Relaxed structures from a DFT study of MoO2Cl2 adsorbed on fluorinated monoclinic HfO2(-111), with 18.3 F per nm²

They can include metastable forms and reference structures, such as a clean host or a free molecule. Learned potentials proposed many of the starting structures, and made any amorphous part.

A slab (Cl2F48Hf36MoO50), relaxed in r2SCAN+rVV10 with the first 48 atoms held:
137
Lattice="11.8704 0 0 -4.9449 11.0328 0 0 0 32" pbc="T T F"
F 9.338 1.95 5.002
F 3.736 5.632 5
F -1.868 9.308 5
F 0.893 5.012 5.549
F 6.496 1.331 5.55
F 7.156 8.689 5.55
F 2.478 2.905 5.79
F 8.741 6.584 5.793
F 3.136 10.257 5.793
F -0.059 2.375 5.91
F 6.208 6.051 5.912
F 0.603 9.726 5.913
F 7.902 3.656 6.112
F 2.297 7.333 6.113
F -3.308 11.009 6.113
F 10.588 0.273 6.436
F 4.982 3.952 6.436
F -0.624 7.63 6.437
O 4.238 0.622 6.831
Hf 9.644 2.478 6.787
O -1.368 4.301 6.831
Hf 4.039 6.155 6.787
O 4.898 7.978 6.832
Hf -1.566 9.832 6.787
Hf 6.326 0.195 7.047
Hf 0.721 3.875 7.045
Hf 6.986 7.552 7.046
Hf 3.796 2.488 7.232
Hf -1.809 6.166 7.234
Hf 4.457 9.844 7.234
F 8.348 0.873 7.5
F 2.743 4.551 7.499
F -2.862 8.229 7.502
Hf 0.484 0.349 7.714
Hf 6.749 4.027 7.713
Hf 1.143 7.705 7.713
F 1.806 2.053 7.871
O 5.873 2.157 7.941
F 8.072 5.729 7.873
O 0.267 5.835 7.941
F 2.467 9.407 7.875
O 6.533 9.512 7.942
O -0.677 2.062 8.205
O 5.588 5.74 8.205
O -0.017 9.419 8.206
O 8.494 3.226 8.455
O 2.889 6.904 8.455
O -2.716 10.583 8.455
O 3.814 2.907 9.175
O -1.791 6.596 9.165
O 4.472 10.267 9.188
O 6.618 0.213 9.516
O 0.999 3.88 9.48
O 7.256 7.564 9.487
O 0.208 0.252 9.822
O 6.482 3.921 9.818
O 0.872 7.609 9.817
Hf 5.489 1.979 10.112
Hf -0.096 5.649 10.087
Hf 6.153 9.337 10.129
O -1.403 4.102 10.249
O 4.205 0.423 10.26
Hf -0.286 2.316 10.292
Hf 5.97 5.991 10.283
O 4.869 7.771 10.281
Hf 0.379 9.68 10.306
O 9.629 1.687 10.538
Hf 8.54 3.478 10.488
O 4.022 5.359 10.508
Hf 2.92 7.139 10.508
O -1.565 9.042 10.547
Hf -2.679 10.823 10.514
Hf 2.76 3.803 10.73
Hf -2.858 7.489 10.704
Hf 8.381 0.102 10.754
O 1.771 1.847 10.976
O 8.022 5.531 10.975
O 2.429 9.196 10.997
O 1.631 5.573 11.336
O -3.954 9.261 11.338
O 7.253 1.905 11.38
O -1.184 6.52 11.628
O 4.461 2.876 11.666
O 5.08 10.187 11.705
O -0.232 2.636 12.323
O 5.974 6.18 12.343
O 0.442 10.008 12.346
O 2.622 0.042 12.62
O 8.846 3.713 12.602
O 3.265 7.338 12.589
O -3.237 7.287 12.834
F 0.158 0.086 12.928
O 2.366 3.631 12.86
F 0.787 7.438 12.912
O 3.03 10.951 12.929
Hf 1.481 1.776 13.057
Hf 7.729 5.455 13.065
Hf 2.149 9.093 13.083
F 6.421 3.7 13.184
F -0.122 4.922 13.32
F 6.222 8.528 13.331
F 5.515 1.335 13.464
Hf 7.646 1.923 13.546
Hf -1.186 6.96 13.569
O 9.674 1.521 13.699
Hf 4.383 3.311 13.679
Hf 1.914 5.628 13.716
Hf -3.616 9.261 13.736
Hf 5.173 10.639 13.729
O -1.521 8.852 13.848
Hf -1.395 3.342 14.033
O 3.964 5.21 13.97
Hf 4.852 6.997 14.031
Hf -0.721 10.699 14.058
F 3.966 9.048 14.257
F 3.18 1.795 14.379
F -2.365 5.457 14.36
F 0.3 2.093 14.669
F 6.628 5.896 14.69
F 1.014 9.514 14.684
F 8.393 3.281 14.913
F 2.619 7.142 14.881
F 0.12 6.576 15.019
F 6.703 10.119 14.985
F -2.748 10.657 14.965
F 1.726 4.47 15.213
F 8.245 8.047 15.213
F 7.243 1.007 15.257
F 5.297 3.133 15.353
F 4.574 0.173 15.846
F 5.102 7.481 15.846
O 4.525 11.025 15.777
F -1.097 3.755 15.851
Mo 8.367 0.154 17.126
O 2.252 10.012 17.06
Cl 7.627 2.128 17.879
Cl 4.689 10.566 18.846

A slab (Cl2F48Hf36MoO50), relaxed in r2SCAN+rVV10 with the first 48 atoms held:
137
Lattice="11.8704 0 0 -4.9449 11.0328 0 0 0 32" pbc="T T F"
F 9.338 1.95 5.002
F 3.736 5.632 5
F -1.868 9.308 5
F 0.893 5.012 5.549
F 6.496 1.331 5.55
F 7.156 8.689 5.55
F 2.478 2.905 5.79
F 8.741 6.584 5.793
F 3.136 10.257 5.793
F -0.059 2.375 5.91
F 6.208 6.051 5.912
F 0.603 9.726 5.913
F 7.902 3.656 6.112
F 2.297 7.333 6.113
F -3.308 11.009 6.113
F 10.588 0.273 6.436
F 4.982 3.952 6.436
F -0.624 7.63 6.437
O 4.238 0.622 6.831
Hf 9.644 2.478 6.787
O -1.368 4.301 6.831
Hf 4.039 6.155 6.787
O 4.898 7.978 6.832
Hf -1.566 9.832 6.787
Hf 6.326 0.195 7.047
Hf 0.721 3.875 7.045
Hf 6.986 7.552 7.046
Hf 3.796 2.488 7.232
Hf -1.809 6.166 7.234
Hf 4.457 9.844 7.234
F 8.348 0.873 7.5
F 2.743 4.551 7.499
F -2.862 8.229 7.502
Hf 0.484 0.349 7.714
Hf 6.749 4.027 7.713
Hf 1.143 7.705 7.713
F 1.806 2.053 7.871
O 5.873 2.157 7.941
F 8.072 5.729 7.873
O 0.267 5.835 7.941
F 2.467 9.407 7.875
O 6.533 9.512 7.942
O -0.677 2.062 8.205
O 5.588 5.74 8.205
O -0.017 9.419 8.206
O 8.494 3.226 8.455
O 2.889 6.904 8.455
O -2.716 10.583 8.455
O 3.816 2.904 9.173
O -1.79 6.605 9.163
O 4.469 10.262 9.193
O 6.622 0.202 9.522
O 0.996 3.887 9.478
O 7.259 7.57 9.496
O 0.209 0.255 9.821
O 6.48 3.916 9.817
O 0.876 7.613 9.819
Hf 5.496 1.975 10.115
Hf -0.115 5.656 10.096
Hf 6.159 9.342 10.128
O -1.411 4.098 10.226
O 4.21 0.423 10.26
Hf -0.291 2.323 10.292
Hf 5.975 5.99 10.276
O 4.874 7.774 10.29
Hf 0.384 9.677 10.319
Hf 8.539 3.466 10.49
O 4.019 5.362 10.501
Hf 2.924 7.148 10.497
Hf -2.675 10.834 10.512
O 9.632 1.678 10.552
O -1.563 9.05 10.55
Hf 2.761 3.802 10.71
Hf -2.845 7.489 10.712
Hf 8.375 0.091 10.771
O 1.758 1.865 10.971
O 8.025 5.524 10.961
O 2.437 9.183 11.034
O 1.625 5.58 11.333
O -3.946 9.278 11.346
O 7.25 1.889 11.386
O -1.195 6.503 11.636
O 4.459 2.881 11.658
O 5.089 10.195 11.708
O -0.226 2.698 12.329
O 5.976 6.152 12.331
O 0.458 10.006 12.355
O 2.622 0.091 12.602
O 8.866 3.705 12.586
O 3.263 7.292 12.587
O -3.261 7.285 12.825
F 0.145 0.13 12.929
O 2.383 3.653 12.853
Hf 7.743 5.432 13.047
F 0.739 7.425 12.964
O 3.042 10.936 12.964
Hf 1.479 1.806 13.059
Hf 2.132 9.062 13.134
F 6.425 3.696 13.164
F 6.244 8.524 13.298
F -0.113 5.015 13.433
F 5.498 1.346 13.454
Hf 7.638 1.912 13.584
Hf 1.967 5.659 13.607
Hf -1.245 6.998 13.62
Hf 4.393 3.332 13.668
Hf -3.622 9.29 13.701
Hf 5.161 10.653 13.721
O 9.682 1.536 13.768
O -1.551 8.915 13.766
Hf -1.397 3.375 14.04
O 3.974 5.235 13.997
Hf 4.902 6.998 13.994
Hf -0.738 10.735 14.05
F 4.008 9.01 14.22
F 3.18 1.833 14.38
F -2.402 5.443 14.355
F 0.324 2.158 14.675
F 6.657 5.93 14.676
F 1 9.588 14.707
F 2.412 7.28 14.794
F 8.347 3.335 14.886
F -2.787 10.708 14.928
F 6.692 10.105 14.965
F 1.686 4.649 15.197
F -0.223 6.812 15.236
F -3.569 8.067 15.183
F 7.204 1.051 15.274
F 5.303 3.149 15.341
F 5.005 7.39 15.843
O 4.462 10.911 15.784
F 4.496 0.176 15.859
F -1.152 3.731 15.878
Mo 8.591 0.171 17.292
Cl 1.87 9.917 17.594
Cl 8.287 2.308 17.814
O 4.716 10.686 18.45

A slab (Cl2F48Hf36MoO50), relaxed in r2SCAN+rVV10 with the first 48 atoms held:
137
Lattice="11.8704 0 0 -4.9449 11.0328 0 0 0 32" pbc="T T F"
F 9.338 1.95 5.002
F 3.736 5.632 5
F -1.868 9.308 5
F 0.893 5.012 5.549
F 6.496 1.331 5.55
F 7.156 8.689 5.55
F 2.478 2.905 5.79
F 8.741 6.584 5.793
F 3.136 10.257 5.793
F -0.059 2.375 5.91
F 6.208 6.051 5.912
F 0.603 9.726 5.913
F 7.902 3.656 6.112
F 2.297 7.333 6.113
F -3.308 11.009 6.113
F 10.588 0.273 6.436
F 4.982 3.952 6.436
F -0.624 7.63 6.437
O 4.238 0.622 6.831
Hf 9.644 2.478 6.787
O -1.368 4.301 6.831
Hf 4.039 6.155 6.787
O 4.898 7.978 6.832
Hf -1.566 9.832 6.787
Hf 6.326 0.195 7.047
Hf 0.721 3.875 7.045
Hf 6.986 7.552 7.046
Hf 3.796 2.488 7.232
Hf -1.809 6.166 7.234
Hf 4.457 9.844 7.234
F 8.348 0.873 7.5
F 2.743 4.551 7.499
F -2.862 8.229 7.502
Hf 0.484 0.349 7.714
Hf 6.749 4.027 7.713
Hf 1.143 7.705 7.713
F 1.806 2.053 7.871
O 5.873 2.157 7.941
F 8.072 5.729 7.873
O 0.267 5.835 7.941
F 2.467 9.407 7.875
O 6.533 9.512 7.942
O -0.677 2.062 8.205
O 5.588 5.74 8.205
O -0.017 9.419 8.206
O 8.494 3.226 8.455
O 2.889 6.904 8.455
O -2.716 10.583 8.455
O 3.811 2.911 9.186
O -1.791 6.585 9.176
O 4.475 10.275 9.165
O 6.596 0.21 9.486
O 1.013 3.891 9.515
O 7.265 7.557 9.481
O 0.212 0.253 9.818
O 6.473 3.93 9.821
O 0.877 7.599 9.817
Hf 5.493 1.982 10.127
Hf -0.116 5.657 10.113
Hf 6.169 9.327 10.087
O 4.862 7.78 10.248
O 4.209 0.416 10.281
Hf -0.281 2.325 10.305
O -1.4 4.101 10.258
Hf 5.979 5.994 10.292
Hf 0.365 9.669 10.284
O 9.645 1.687 10.547
Hf 8.532 3.468 10.514
O 4.024 5.365 10.537
Hf 2.936 7.156 10.487
O -1.583 9.037 10.508
Hf -2.684 10.817 10.509
Hf 8.352 0.134 10.703
Hf -2.845 7.481 10.731
Hf 2.776 3.78 10.753
O 1.769 1.841 10.996
O 8.036 5.525 10.976
O 2.417 9.21 10.974
O 7.256 1.906 11.337
O -3.974 9.251 11.336
O 1.648 5.583 11.379
O 5.082 10.198 11.628
O 4.42 2.833 11.704
O -1.144 6.554 11.667
O -0.218 2.654 12.345
O 6.034 6.315 12.322
O 0.369 9.858 12.343
O 8.888 3.72 12.619
O 3.241 7.391 12.602
O -2.34 11.017 12.589
O 3.029 10.965 12.834
F 0.127 0.083 12.912
O 2.37 3.597 12.928
F 6.423 3.764 12.927
O -3.239 7.309 12.86
Hf 1.489 1.738 13.082
Hf 7.747 5.454 13.057
Hf 2.124 9.133 13.065
F 0.816 7.378 13.184
F 5.562 1.174 13.329
F 6.143 8.6 13.319
F -0.09 5.013 13.464
Hf 2.042 5.601 13.545
Hf 5.079 10.638 13.569
Hf 7.594 1.907 13.735
Hf 4.513 3.285 13.727
O 4.069 5.199 13.696
Hf -1.222 6.989 13.679
Hf -3.692 9.306 13.716
O 9.689 1.497 13.847
Hf 4.87 7.02 14.031
O -1.641 8.889 13.969
Hf -0.753 10.675 14.031
Hf -1.382 3.344 14.057
F 3.306 1.694 14.257
F -2.425 5.473 14.379
F 3.9 9.135 14.36
F 0.354 2.16 14.684
F 6.566 5.77 14.668
F 1.023 9.574 14.69
F 2.787 6.959 14.912
F -2.986 10.819 14.881
F 6.043 2.764 14.984
F 8.462 3.303 14.964
F 6.386 10.254 15.018
F 7.585 0.692 15.213
F 7.991 8.147 15.212
F 1.639 4.684 15.255
F -0.309 6.811 15.354
F 4.442 0.127 15.846
O 3.867 3.674 15.777
F -1.032 3.851 15.846
F 5.167 7.431 15.85
O 1.596 2.659 17.061
Mo 2.764 3.836 17.125
Cl 2.017 5.81 17.874
Cl 4.031 3.222 18.848

A slab (Cl2F48Hf36MoO50), relaxed in r2SCAN+rVV10 with the first 48 atoms held:
137
Lattice="11.8704 0 0 -4.9449 11.0328 0 0 0 32" pbc="T T F"
F 9.338 1.95 5.002
F 3.736 5.632 5
F -1.868 9.308 5
F 0.893 5.012 5.549
F 6.496 1.331 5.55
F 7.156 8.689 5.55
F 2.478 2.905 5.79
F 8.741 6.584 5.793
F 3.136 10.257 5.793
F -0.059 2.375 5.91
F 6.208 6.051 5.912
F 0.603 9.726 5.913
F 7.902 3.656 6.112
F 2.297 7.333 6.113
F -3.308 11.009 6.113
F 10.588 0.273 6.436
F 4.982 3.952 6.436
F -0.624 7.63 6.437
O 4.238 0.622 6.831
Hf 9.644 2.478 6.787
O -1.368 4.301 6.831
Hf 4.039 6.155 6.787
O 4.898 7.978 6.832
Hf -1.566 9.832 6.787
Hf 6.326 0.195 7.047
Hf 0.721 3.875 7.045
Hf 6.986 7.552 7.046
Hf 3.796 2.488 7.232
Hf -1.809 6.166 7.234
Hf 4.457 9.844 7.234
F 8.348 0.873 7.5
F 2.743 4.551 7.499
F -2.862 8.229 7.502
Hf 0.484 0.349 7.714
Hf 6.749 4.027 7.713
Hf 1.143 7.705 7.713
F 1.806 2.053 7.871
O 5.873 2.157 7.941
F 8.072 5.729 7.873
O 0.267 5.835 7.941
F 2.467 9.407 7.875
O 6.533 9.512 7.942
O -0.677 2.062 8.205
O 5.588 5.74 8.205
O -0.017 9.419 8.206
O 8.494 3.226 8.455
O 2.889 6.904 8.455
O -2.716 10.583 8.455
O 3.814 2.907 9.175
O -1.791 6.6 9.163
O 4.469 10.266 9.19
O 6.619 0.21 9.519
O 0.998 3.879 9.476
O 7.255 7.564 9.487
O 0.208 0.254 9.82
O 6.482 3.921 9.818
O 0.874 7.613 9.816
Hf 5.491 1.979 10.115
Hf -0.099 5.649 10.083
Hf 6.153 9.339 10.127
O -1.404 4.101 10.243
O 4.207 0.422 10.258
Hf -0.288 2.317 10.292
Hf 5.972 5.989 10.282
O 4.872 7.772 10.291
Hf 0.381 9.679 10.311
O 9.629 1.684 10.543
Hf 8.539 3.474 10.489
O 4.023 5.359 10.507
Hf 2.92 7.141 10.506
Hf -2.678 10.827 10.512
O -1.563 9.044 10.553
Hf 2.758 3.804 10.725
Hf -2.859 7.49 10.703
Hf 8.376 0.103 10.763
O 1.766 1.853 10.976
O 8.026 5.529 10.976
O 2.434 9.195 11.016
O 1.626 5.574 11.326
O -3.952 9.267 11.334
O 7.25 1.901 11.384
O -1.187 6.52 11.621
O 4.455 2.874 11.667
O 5.086 10.2 11.705
O -0.24 2.634 12.329
O 5.983 6.168 12.341
O 0.449 10.011 12.355
O 2.631 0.057 12.609
O 8.866 3.704 12.59
O 3.257 7.306 12.581
O -3.237 7.289 12.833
F 0.16 0.095 12.934
O 2.365 3.644 12.858
F 0.774 7.453 12.896
O 3.04 10.958 12.952
Hf 1.482 1.786 13.059
Hf 7.744 5.44 13.07
Hf 2.149 9.082 13.103
F 6.418 3.705 13.16
F -0.114 4.939 13.314
F 6.248 8.528 13.313
F 5.522 1.343 13.478
Hf 7.642 1.934 13.579
Hf -1.192 6.977 13.56
Hf 4.382 3.33 13.674
Hf 1.913 5.651 13.699
Hf -3.621 9.268 13.734
Hf 5.169 10.651 13.721
O 9.672 1.531 13.8
O -1.526 8.871 13.852
Hf -1.389 3.361 14.037
O 3.955 5.227 13.992
Hf 4.875 6.993 14.002
Hf -0.729 10.716 14.042
F 4.006 9.013 14.185
F 3.187 1.812 14.373
F -2.356 5.472 14.35
F 0.318 2.124 14.676
F 6.642 5.906 14.686
F 1.042 9.575 14.708
F 2.542 7.224 14.84
F 8.353 3.374 14.88
F -2.782 10.693 14.94
F 0.088 6.606 15.022
F 6.685 10.122 14.986
F 1.725 4.518 15.215
F 8.244 8.064 15.218
F 7.258 1.081 15.306
F 5.302 3.149 15.343
F 4.507 0.168 15.848
F -1.082 3.806 15.842
F 5.065 7.449 15.832
O 4.432 10.833 15.775
Mo 8.621 0.401 17.224
O 8.778 2.051 17.338
Cl 1.679 10.677 17.845
Cl 4.984 10.653 18.843

A slab (Cl2F48Hf36MoO50), relaxed in r2SCAN+rVV10 with the first 48 atoms held:
137
Lattice="11.8704 0 0 -4.9449 11.0328 0 0 0 32" pbc="T T F"
F 9.338 1.95 5.002
F 3.736 5.632 5
F -1.868 9.308 5
F 0.893 5.012 5.549
F 6.496 1.331 5.55
F 7.156 8.689 5.55
F 2.478 2.905 5.79
F 8.741 6.584 5.793
F 3.136 10.257 5.793
F -0.059 2.375 5.91
F 6.208 6.051 5.912
F 0.603 9.726 5.913
F 7.902 3.656 6.112
F 2.297 7.333 6.113
F -3.308 11.009 6.113
F 10.588 0.273 6.436
F 4.982 3.952 6.436
F -0.624 7.63 6.437
O 4.238 0.622 6.831
Hf 9.644 2.478 6.787
O -1.368 4.301 6.831
Hf 4.039 6.155 6.787
O 4.898 7.978 6.832
Hf -1.566 9.832 6.787
Hf 6.326 0.195 7.047
Hf 0.721 3.875 7.045
Hf 6.986 7.552 7.046
Hf 3.796 2.488 7.232
Hf -1.809 6.166 7.234
Hf 4.457 9.844 7.234
F 8.348 0.873 7.5
F 2.743 4.551 7.499
F -2.862 8.229 7.502
Hf 0.484 0.349 7.714
Hf 6.749 4.027 7.713
Hf 1.143 7.705 7.713
F 1.806 2.053 7.871
O 5.873 2.157 7.941
F 8.072 5.729 7.873
O 0.267 5.835 7.941
F 2.467 9.407 7.875
O 6.533 9.512 7.942
O -0.677 2.062 8.205
O 5.588 5.74 8.205
O -0.017 9.419 8.206
O 8.494 3.226 8.455
O 2.889 6.904 8.455
O -2.716 10.583 8.455
O 3.811 2.913 9.171
O -1.793 6.591 9.171
O 4.472 10.268 9.175
O 6.605 0.205 9.484
O 0.994 3.879 9.478
O 7.261 7.558 9.479
O 0.21 0.251 9.817
O 6.477 3.926 9.816
O 0.871 7.606 9.815
Hf 5.5 1.973 10.09
Hf -0.1 5.65 10.089
Hf 6.165 9.326 10.092
O 4.211 0.42 10.264
Hf -0.292 2.311 10.299
O -1.397 4.098 10.269
Hf 5.972 5.988 10.296
O 4.872 7.774 10.27
Hf 0.37 9.666 10.298
O 9.63 1.683 10.537
Hf 8.531 3.471 10.51
O 4.025 5.361 10.532
Hf 2.924 7.147 10.514
O -1.577 9.04 10.536
Hf -2.68 10.826 10.514
Hf 8.345 0.125 10.721
Hf 2.737 3.809 10.717
Hf -2.865 7.487 10.714
O 1.76 1.852 10.986
O 8.026 5.529 10.984
O 2.423 9.203 10.989
O 7.246 1.901 11.345
O 1.638 5.58 11.331
O -3.964 9.258 11.332
O 4.431 2.863 11.64
O -1.174 6.539 11.638
O 5.09 10.213 11.649
O -0.255 2.571 12.35
O 0.402 9.915 12.347
O 5.994 6.22 12.35
O 2.654 0.056 12.603
O 8.898 3.72 12.611
O 3.309 7.4 12.607
F 0.17 0.061 12.921
O 2.367 3.624 12.857
F 6.434 3.728 12.939
O -3.239 7.295 12.851
F 0.828 7.405 12.938
O 3.024 10.968 12.86
Hf 1.491 1.761 13.085
Hf 7.75 5.442 13.08
Hf 2.15 9.11 13.091
F 5.499 1.222 13.32
F -0.112 4.895 13.316
F 6.158 8.552 13.299
Hf 4.443 3.284 13.58
Hf -1.162 6.959 13.575
Hf 5.116 10.635 13.583
Hf 7.536 1.913 13.71
Hf 1.914 5.578 13.769
Hf -3.689 9.249 13.764
O 9.614 1.479 13.895
O -1.596 8.829 13.949
Hf -1.409 3.303 14.039
O 4.002 5.152 13.976
Hf 4.852 6.978 14.04
Hf -0.749 10.656 14.032
F 3.246 1.831 14.382
F -2.357 5.495 14.373
F 3.919 9.179 14.377
F 0.323 2.103 14.69
F 6.602 5.799 14.69
F 0.98 9.473 14.679
F 8.338 3.349 14.92
F 2.712 7.066 14.91
F -2.873 10.732 14.907
F 5.771 2.88 15.015
F 0.171 6.54 15.013
F 6.507 10.172 14.974
F 7.356 0.771 15.236
F 8.051 8.079 15.245
F 1.745 4.423 15.254
F 4.521 0.153 15.815
F -1.08 3.829 15.82
F 5.183 7.519 15.817
Cl 9.866 0.664 17.05
O 2.397 9.619 17.09
Mo 2.946 10.972 17.915
Cl 6.318 1.527 18.129
O 3.293 10.444 19.462
